Relaxed crystal structures

LuTi2Si (Cmcm), relaxed in r2SCAN:
{"group": "Cmcm", "cell": {"a": 3.965, "b": 19.24, "c": 3.963}, "sites": [["Lu", "4c", 0, 0.3088, 0.25], ["Si", "4c", 0, 0.1537, 0.25], ["Ti", "4c", 0, 0.5548, 0.25], ["Ti", "4c", 0, 0.9471, 0.25]]}

CaYTi4Si2 (Amm2), relaxed in r2SCAN:
{"group": "Amm2", "cell": {"a": 4.052, "b": 4.063, "c": 19.652}, "sites": [["Y", "2a", 0, 0, 0.316], ["Si", "2a", 0, 0, 0.1505], ["Ti", "2a", 0, 0, 0.5562], ["Ti", "2a", 0, 0, 0.9535], ["Ca", "2b", 0.5, 0, 0.6943], ["Si", "2b", 0.5, 0, 0.8575], ["Ti", "2b", 0.5, 0, 0.4548], ["Ti", "2b", 0.5, 0, 0.0554]]}

Y2Ti5AlSi2 (I4/mmm), relaxed in r2SCAN:
{"group": "I4/mmm", "cell": {"a": 3.988, "c": 24}, "sites": [["Y", "4e", 0, 0, 0.2988], ["Si", "4e", 0, 0, 0.1658], ["Ti", "8g", 0, 0.5, 0.0883], ["Ti", "2a", 0, 0, 0], ["Al", "2b", 0, 0, 0.5]]}

LuYTi4Si2 (Amm2), relaxed in r2SCAN:
{"group": "Amm2", "cell": {"a": 3.986, "b": 3.972, "c": 19.603}, "sites": [["Y", "2a", 0, 0, 0.3065], ["Si", "2a", 0, 0, 0.1515], ["Ti", "2a", 0, 0, 0.5546], ["Ti", "2a", 0, 0, 0.9467], ["Lu", "2b", 0.5, 0, 0.6894], ["Si", "2b", 0.5, 0, 0.8487], ["Ti", "2b", 0.5, 0, 0.4452], ["Ti", "2b", 0.5, 0, 0.0537]]}

LuTi2Ge (Cmcm), relaxed in r2SCAN:
{"group": "Cmcm", "cell": {"a": 3.989, "b": 19.348, "c": 3.995}, "sites": [["Lu", "4c", 0, 0.3096, 0.25], ["Ge", "4c", 0, 0.1555, 0.25], ["Ti", "4c", 0, 0.5531, 0.25], ["Ti", "4c", 0, 0.9484, 0.25]]}

LuYTi4Ge2 (Amm2), relaxed in r2SCAN:
{"group": "Amm2", "cell": {"a": 4.021, "b": 4.016, "c": 19.547}, "sites": [["Y", "2a", 0, 0, 0.3078], ["Ge", "2a", 0, 0, 0.1526], ["Ti", "2a", 0, 0, 0.5515], ["Ti", "2a", 0, 0, 0.9491], ["Lu", "2b", 0.5, 0, 0.6884], ["Ge", "2b", 0.5, 0, 0.847], ["Ti", "2b", 0.5, 0, 0.448], ["Ti", "2b", 0.5, 0, 0.0507]]}
